Relaxed structures: Pnma TiSi(210) on Pm-3n V3Sn(100)

1 cell of TiSi(210) on 2 of V3Sn(100), with [001] along [010]; the film is strained by +1.2% and −1.2% in the plane and +0.3% along its normal. The learned potential PET-MAD placed the film on the substrate, for up to three pairs of terminations. DFT then relaxed up to 6 Å on each side of the interface, with the rest of the substrate held and the rest of the film rigid, and the same atoms of each slab alone.

The interface (20 Si, 10 Sn, 20 Ti and 30 V atoms), relaxed in r2SCAN+rVV10:
80
Lattice="4.9276 0 0 0 9.8552 0 0 0 36" pbc="T T F"
Sn 2.459 2.446 6.501
Sn 2.459 7.374 6.501
V 0.949 4.91 6.715
V 3.971 4.912 6.715
V 0.949 9.838 6.715
V 3.971 9.839 6.715
V 4.924 2.452 7.832
V 4.924 7.38 7.832
V 2.459 1.254 9.075
V 2.459 3.655 9.066
V 2.459 6.181 9.075
V 2.459 8.583 9.066
Sn 4.925 4.913 9.201
Sn 4.925 9.841 9.201
V 4.927 2.45 10.311
V 4.927 7.378 10.311
V 1.232 0 11.574
V 3.696 0 11.574
Sn 2.464 2.464 11.574
V 1.232 4.928 11.574
V 3.696 4.928 11.574
Sn 2.464 7.391 11.574
V 4.925 2.447 12.81
V 0.002 7.374 12.81
V 2.405 1.231 13.982
V 2.51 3.678 13.994
V 2.523 6.159 13.982
V 2.418 8.606 13.994
Sn 0.057 4.912 14.077
Sn 4.871 9.839 14.076
V 0.141 2.445 15.252
V 4.784 7.373 15.252
Sn 2.642 2.44 16.417
Sn 2.284 7.368 16.416
V 3.926 4.906 16.641
V 1 9.833 16.641
V 1.313 4.818 16.683
V 3.613 9.745 16.681
V 0.232 2.518 17.562
V 4.693 7.444 17.561
Si 1.965 0.876 18.764
Si 2.959 5.804 18.764
Ti 2.98 3.273 19.126
Ti 1.945 8.201 19.126
Ti 4.418 0.177 19.453
Ti 0.506 5.105 19.453
Si 0.453 2.55 19.875
Si 4.471 7.478 19.875
Ti 1.904 1.012 21.449
Si 1.91 3.626 21.379
Ti 3.02 5.94 21.448
Si 3.014 8.554 21.378
Si 4.433 0.47 22.107
Ti 4.289 3.069 22.071
Si 0.491 5.398 22.107
Ti 0.635 7.997 22.071
Si 2.981 1.421 23.777
Si 1.944 6.348 23.776
Ti 1.87 3.77 23.932
Ti 3.053 8.696 23.931
Ti 0.592 0.829 24.441
Ti 4.333 5.756 24.44
Si 4.412 3.175 24.58
Si 0.513 8.102 24.579
Si 2.952 4.109 26.194
Si 1.972 9.036 26.195
Ti 3.076 1.533 26.369
Ti 1.845 6.46 26.369
Ti 0.578 3.51 26.895
Ti 4.345 8.437 26.894
Si 0.567 0.927 26.977
Si 4.356 5.855 26.976
Ti 3.048 4.182 28.695
Ti 1.878 9.11 28.696
Si 1.892 1.858 28.83
Si 3.031 6.785 28.827
Ti 4.306 1.225 29.137
Ti 0.616 6.152 29.136
Si 0.499 3.627 29.563
Si 4.426 8.557 29.56

The strained slab of Pnma TiSi(210) alone (20 Si and 20 Ti atoms), relaxed in r2SCAN+rVV10:
40
Lattice="4.9276 0 0 0 9.8552 0 0 0 24" pbc="T T F"
Si 1.98 0.883 6.636
Si 2.944 5.811 6.636
Ti 3.088 3.284 7.03
Ti 1.837 8.212 7.03
Si 0.567 2.655 7.326
Si 4.358 7.582 7.326
Ti 4.347 0.325 7.483
Ti 0.578 5.252 7.483
Si 1.886 3.601 9.186
Si 3.039 8.528 9.185
Ti 1.874 1.012 9.3
Ti 3.05 5.94 9.299
Ti 4.304 3 9.797
Ti 0.621 7.928 9.797
Si 4.427 0.418 9.993
Si 0.498 5.346 9.993
Si 2.975 1.379 11.604
Si 1.95 6.306 11.604
Ti 1.871 3.716 11.744
Ti 3.053 8.642 11.743
Ti 0.593 0.775 12.252
Ti 4.333 5.702 12.252
Si 4.413 3.121 12.392
Si 0.513 8.048 12.391
Si 2.952 4.055 14.006
Si 1.972 8.982 14.007
Ti 3.076 1.479 14.181
Ti 1.845 6.406 14.181
Ti 0.579 3.456 14.707
Ti 4.346 8.383 14.706
Si 0.568 0.873 14.789
Si 4.357 5.801 14.788
Ti 3.048 4.128 16.506
Ti 1.879 9.056 16.508
Si 1.892 1.804 16.642
Si 3.032 6.731 16.639
Ti 4.307 1.171 16.949
Ti 0.616 6.098 16.948
Si 0.499 3.574 17.375
Si 4.426 8.504 17.372

The interface (20 Si, 10 Sn, 20 Ti and 30 V atoms), relaxed in r2SCAN+rVV10:
80
Lattice="4.9276 0 0 0 9.8552 0 0 0 38.4" pbc="T T F"
V 4.902 2.463 7.586
V 4.902 7.391 7.586
Sn 0.005 4.926 8.512
Sn 0.005 9.854 8.512
V 2.467 1.407 8.662
V 2.467 3.518 8.652
V 2.467 6.334 8.662
V 2.467 8.445 8.652
V 0.009 2.462 9.776
V 0.009 7.39 9.776
V 1.228 0.002 11.096
V 3.714 0.003 11.091
Sn 2.473 2.466 11.142
V 1.228 4.93 11.096
V 3.714 4.931 11.091
Sn 2.473 7.393 11.142
V 0.009 2.465 12.339
V 0.009 7.392 12.339
Sn 0 0 13.552
V 2.464 1.232 13.552
V 2.464 3.696 13.552
Sn 0 4.928 13.552
V 2.464 6.16 13.552
V 2.464 8.623 13.552
V 4.912 2.454 14.801
V 0.018 7.381 14.801
V 3.608 0.041 15.904
V 1.319 4.969 15.906
V 1.179 0.017 16.046
Sn 2.438 2.494 16.038
V 3.748 4.945 16.045
Sn 2.491 7.422 16.038
V 4.891 2.411 17.25
V 0.038 7.339 17.25
Sn 0.311 4.868 18.343
Sn 4.611 9.795 18.343
V 2.202 1.21 18.466
V 2.72 6.137 18.466
V 2.655 3.573 18.606
V 2.268 8.5 18.607
Ti 4.641 2.458 20.152
Ti 0.282 7.386 20.152
Si 0.978 0.105 20.469
Si 3.944 5.032 20.469
Si 2.201 2.167 20.806
Si 2.721 7.095 20.806
Ti 1.581 4.705 21.015
Ti 3.341 9.633 21.015
Si 0.544 2.868 22.645
Si 4.378 7.796 22.645
Ti 0.654 0.292 22.931
Ti 4.267 5.22 22.931
Ti 3.082 2.278 23.338
Ti 1.84 7.206 23.338
Si 1.903 4.617 23.518
Si 3.019 9.545 23.517
Si 4.412 0.669 25.16
Si 0.509 5.597 25.16
Ti 0.588 3.007 25.27
Ti 4.333 7.937 25.271
Ti 1.867 0.067 25.779
Ti 3.054 4.996 25.78
Si 2.975 2.414 25.918
Si 1.947 7.341 25.919
Si 4.434 3.347 27.534
Si 0.486 8.275 27.533
Ti 4.307 0.772 27.708
Ti 0.611 5.699 27.708
Ti 1.88 2.748 28.233
Ti 3.04 7.677 28.234
Si 1.891 0.166 28.315
Si 3.03 5.094 28.316
Ti 4.34 3.421 30.035
Ti 0.582 8.348 30.034
Si 0.566 1.096 30.166
Si 4.354 6.024 30.169
Ti 3.078 0.463 30.475
Ti 1.841 5.392 30.476
Si 1.961 2.869 30.899
Si 2.961 7.794 30.902
